Relaxed structures: Mg3BeN2O

In Mg3BeN2O, every Be atom was replaced by Mn, Zn, Cd or Hg. Each began in the structure of Mg3BeN2O, and the atoms and the lattice relaxed within its symmetry.

Mg3BeN2O (P4/mmm), relaxed in rVV10 (VASP):
{"group": "P4/mmm", "cell": {"a": 3.104, "c": 7.612}, "sites": [["Be", "1b", 0, 0, 0.5], ["Mg", "1a", 0, 0, 0], ["Mg", "2h", 0.5, 0.5, 0.2671], ["N", "2g", 0, 0, 0.2988], ["O", "1c", 0.5, 0.5, 0]]}

Mg3BeN2O (P4/mmm), relaxed in TM (VASP):
{"group": "P4/mmm", "cell": {"a": 3.069, "c": 7.545}, "sites": [["Be", "1b", 0, 0, 0.5], ["Mg", "1a", 0, 0, 0], ["Mg", "2h", 0.5, 0.5, 0.2682], ["N", "2g", 0, 0, 0.2973], ["O", "1c", 0.5, 0.5, 0]]}

Mg3BeN2O (P4/mmm), relaxed in PBE0 (our DFT code):
{"group": "P4/mmm", "cell": {"a": 3.073, "c": 7.555}, "sites": [["Be", "1b", 0, 0, 0.5], ["Mg", "1a", 0, 0, 0], ["Mg", "2h", 0.5, 0.5, 0.2662], ["N", "2g", 0, 0, 0.2985], ["O", "1c", 0.5, 0.5, 0]]}

Mg3MnN2O (P4/mmm), spin-polarized, unstable to distortion according to a learned potential, relaxed in PBEsol (our DFT code):
{"group": "P4/mmm", "cell": {"a": 3.05, "c": 8.081}, "sites": [["Mg", "1a", 0, 0, 0], ["Mg", "2h", 0.5, 0.5, 0.2561], ["Mn", "1b", 0, 0, 0.5], ["N", "2g", 0, 0, 0.276], ["O", "1c", 0.5, 0.5, 0]]}

Mg3MnN2O (P4/mmm), spin-polarized, unstable to distortion according to a learned potential, relaxed in rVV10 (VASP):
{"group": "P4/mmm", "cell": {"a": 3.075, "c": 8.193}, "sites": [["Mg", "1a", 0, 0, 0], ["Mg", "2h", 0.5, 0.5, 0.2541], ["Mn", "1b", 0, 0, 0.5], ["N", "2g", 0, 0, 0.2746], ["O", "1c", 0.5, 0.5, 0]]}

Mg3MnN2O (P4/mmm), spin-polarized, unstable to distortion according to a learned potential, relaxed in TM (VASP):
{"group": "P4/mmm", "cell": {"a": 3.044, "c": 8.131}, "sites": [["Mg", "1a", 0, 0, 0], ["Mg", "2h", 0.5, 0.5, 0.2543], ["Mn", "1b", 0, 0, 0.5], ["N", "2g", 0, 0, 0.2736], ["O", "1c", 0.5, 0.5, 0]]}

Mg3MnN2O (P4/mmm), spin-polarized, unstable to distortion according to a learned potential, relaxed in HSE06 (our DFT code) (doubtful):
{"group": "P4/mmm", "cell": {"a": 3.082, "c": 8.311}, "sites": [["Mg", "1a", 0, 0, 0], ["Mg", "2h", 0.5, 0.5, 0.2429], ["Mn", "1b", 0, 0, 0.5], ["N", "2g", 0, 0, 0.2722], ["O", "1c", 0.5, 0.5, 0]]}

Mg3ZnN2O (P4/mmm), relaxed in PBEsol (our DFT code):
{"group": "P4/mmm", "cell": {"a": 3.091, "c": 8.141}, "sites": [["Mg", "1a", 0, 0, 0], ["Mg", "2h", 0.5, 0.5, 0.2492], ["N", "2g", 0, 0, 0.2756], ["O", "1c", 0.5, 0.5, 0], ["Zn", "1b", 0, 0, 0.5]]}

Mg3ZnN2O (P4/mmm), relaxed in rVV10 (VASP):
{"group": "P4/mmm", "cell": {"a": 3.115, "c": 8.263}, "sites": [["Mg", "1a", 0, 0, 0], ["Mg", "2h", 0.5, 0.5, 0.2474], ["N", "2g", 0, 0, 0.274], ["O", "1c", 0.5, 0.5, 0], ["Zn", "1b", 0, 0, 0.5]]}

Mg3ZnN2O (P4/mmm), relaxed in TM (VASP):
{"group": "P4/mmm", "cell": {"a": 3.079, "c": 8.164}, "sites": [["Mg", "1a", 0, 0, 0], ["Mg", "2h", 0.5, 0.5, 0.2491], ["N", "2g", 0, 0, 0.2738], ["O", "1c", 0.5, 0.5, 0], ["Zn", "1b", 0, 0, 0.5]]}

Mg3ZnN2O (P4/mmm), relaxed in HSE06 (our DFT code):
{"group": "P4/mmm", "cell": {"a": 3.088, "c": 8.17}, "sites": [["Mg", "1a", 0, 0, 0], ["Mg", "2h", 0.5, 0.5, 0.2465], ["N", "2g", 0, 0, 0.2756], ["O", "1c", 0.5, 0.5, 0], ["Zn", "1b", 0, 0, 0.5]]}

Mg3CdN2O (P4/mmm), relaxed in PBEsol (our DFT code):
{"group": "P4/mmm", "cell": {"a": 3.091, "c": 8.628}, "sites": [["Cd", "1b", 0, 0, 0.5], ["Mg", "1a", 0, 0, 0], ["Mg", "2h", 0.5, 0.5, 0.236], ["N", "2g", 0, 0, 0.2609], ["O", "1c", 0.5, 0.5, 0]]}

Mg3CdN2O (P4/mmm), relaxed in rVV10 (VASP):
{"group": "P4/mmm", "cell": {"a": 3.116, "c": 8.794}, "sites": [["Cd", "1b", 0, 0, 0.5], ["Mg", "1a", 0, 0, 0], ["Mg", "2h", 0.5, 0.5, 0.2336], ["N", "2g", 0, 0, 0.2582], ["O", "1c", 0.5, 0.5, 0]]}

Mg3CdN2O (P4/mmm), relaxed in TM (VASP):
{"group": "P4/mmm", "cell": {"a": 3.076, "c": 8.684}, "sites": [["Cd", "1b", 0, 0, 0.5], ["Mg", "1a", 0, 0, 0], ["Mg", "2h", 0.5, 0.5, 0.2352], ["N", "2g", 0, 0, 0.2582], ["O", "1c", 0.5, 0.5, 0]]}

Mg3CdN2O (P4/mmm), relaxed in HSE06 (our DFT code):
{"group": "P4/mmm", "cell": {"a": 3.097, "c": 8.63}, "sites": [["Cd", "1b", 0, 0, 0.5], ["Mg", "1a", 0, 0, 0], ["Mg", "2h", 0.5, 0.5, 0.2336], ["N", "2g", 0, 0, 0.2614], ["O", "1c", 0.5, 0.5, 0]]}

Mg3HgN2O (P4/mmm), relaxed in PBEsol (our DFT code):
{"group": "P4/mmm", "cell": {"a": 3.092, "c": 8.634}, "sites": [["Hg", "1b", 0, 0, 0.5], ["Mg", "1a", 0, 0, 0], ["Mg", "2h", 0.5, 0.5, 0.236], ["N", "2g", 0, 0, 0.2593], ["O", "1c", 0.5, 0.5, 0]]}

Mg3HgN2O (P4/mmm), relaxed in rVV10 (VASP):
{"group": "P4/mmm", "cell": {"a": 3.12, "c": 8.818}, "sites": [["Hg", "1b", 0, 0, 0.5], ["Mg", "1a", 0, 0, 0], ["Mg", "2h", 0.5, 0.5, 0.2331], ["N", "2g", 0, 0, 0.256], ["O", "1c", 0.5, 0.5, 0]]}

Mg3HgN2O (P4/mmm), relaxed in TM (VASP):
{"group": "P4/mmm", "cell": {"a": 3.08, "c": 8.681}, "sites": [["Hg", "1b", 0, 0, 0.5], ["Mg", "1a", 0, 0, 0], ["Mg", "2h", 0.5, 0.5, 0.2353], ["N", "2g", 0, 0, 0.2569], ["O", "1c", 0.5, 0.5, 0]]}

Mg3HgN2O (P4/mmm), relaxed in PBE0 (our DFT code):
{"group": "P4/mmm", "cell": {"a": 3.096, "c": 8.635}, "sites": [["Hg", "1b", 0, 0, 0.5], ["Mg", "1a", 0, 0, 0], ["Mg", "2h", 0.5, 0.5, 0.2338], ["N", "2g", 0, 0, 0.2599], ["O", "1c", 0.5, 0.5, 0]]}

Mg3HgN2O (P4/mmm), relaxed in HSE06 (our DFT code):
{"group": "P4/mmm", "cell": {"a": 3.099, "c": 8.63}, "sites": [["Hg", "1b", 0, 0, 0.5], ["Mg", "1a", 0, 0, 0], ["Mg", "2h", 0.5, 0.5, 0.2336], ["N", "2g", 0, 0, 0.26], ["O", "1c", 0.5, 0.5, 0]]}
